Relaxed surfaces of Sr2GdTaO6 (P21/c)

Miller indices refer to the conventional cell with roughly a = 5.9 Å, b = 6.0 Å, c = 10.2 Å, beta = 124.9°. A slab's termination, or an adsorbate's site, needn't be the most stable one. Unless it was free, the lattice is the bulk crystal's, which may come from another functional.

A (12-1) slab (8 Gd, 48 O, 16 Sr and 8 Ta atoms, net moment 56 μB), relaxed in r2SCAN+rVV10 with the first 33 atoms held:
80
Lattice="8.2693 0 0 0.0454 13.0489 0 0 0 26.7084" pbc="T T F"
Sr 2.128 13.019 11.231
Ta 0.034 6.436 11.467
Gd 4.169 6.436 11.467
Sr 6.255 12.903 11.704
O 3.76 4.221 11.834
O 0.39 4.497 11.759
O 1.957 6.812 11.843
O 3.824 11.276 11.888
O 0.454 11.378 12.156
Sr 2.109 9.185 12.599
O 2.234 1.98 12.703
Gd 0.023 2.504 12.785
Ta 4.157 2.504 12.785
O 6.081 3.029 12.868
Sr 6.251 8.872 12.972
O 7.906 6.679 13.415
O 4.554 0.788 13.737
O 4.536 6.781 13.683
O 6.403 11.245 13.728
O 7.925 0.511 13.812
Sr 2.105 5.155 13.867
Ta 0.057 11.621 14.103
Gd 4.191 11.621 14.103
Sr 6.232 5.038 14.339
O 0.413 9.682 14.394
O 3.801 3.412 14.524
O 3.783 9.405 14.47
O 1.98 11.997 14.478
O 0.431 3.514 14.791
Sr 2.086 1.321 15.235
O 2.257 7.164 15.339
Gd 0.045 7.689 15.421
Ta 4.18 7.689 15.421
Sr 6.375 11.306 7.904
O 7.846 9.376 8.241
O 6.349 0.914 8.283
O 4.631 9.516 8.437
O 7.949 3.188 8.696
Sr 2.135 7.792 8.77
Gd 4.146 1.096 8.855
Ta 8.176 1.338 8.996
O 1.908 1.612 9.01
Sr 6.33 7.747 9.112
O 0.242 12.437 9.065
O 3.962 12.159 9.246
O 3.671 6.007 9.31
O 0.403 6.25 9.552
Sr 1.883 4.254 9.756
O 2.329 9.797 10.124
Ta 4.245 10.298 10.146
Gd 0.146 10.358 10.087
O 6.158 10.887 10.315
Sr 6.275 3.813 10.376
O 7.839 1.482 10.839
O 4.52 1.66 10.928
O 6.376 6.051 11.113
O 4.651 8.637 11.094
O 7.959 8.385 11.2
O 6.09 8.183 15.476
Sr 6.227 1.063 15.673
O 8.013 11.92 16.13
O 4.387 5.85 16.285
O 4.686 11.718 16.3
O 6.434 3.487 16.528
O 8.123 5.655 16.498
Sr 2.11 10.255 16.543
Ta 0.11 3.783 16.61
Gd 4.13 3.701 16.761
O 3.99 1.459 16.879
O 0.3 1.812 16.962
O 3.841 8.506 17.157
O 1.9 4.111 17.345
Sr 6.052 9.776 17.349
O 0.483 8.649 17.36
Sr 2.082 6.754 17.71
O 2.345 12.496 17.939
Ta 4.34 12.641 17.883
Gd 0.124 12.992 17.954
O 6.141 0.301 18.115
O 4.725 11.209 18.953
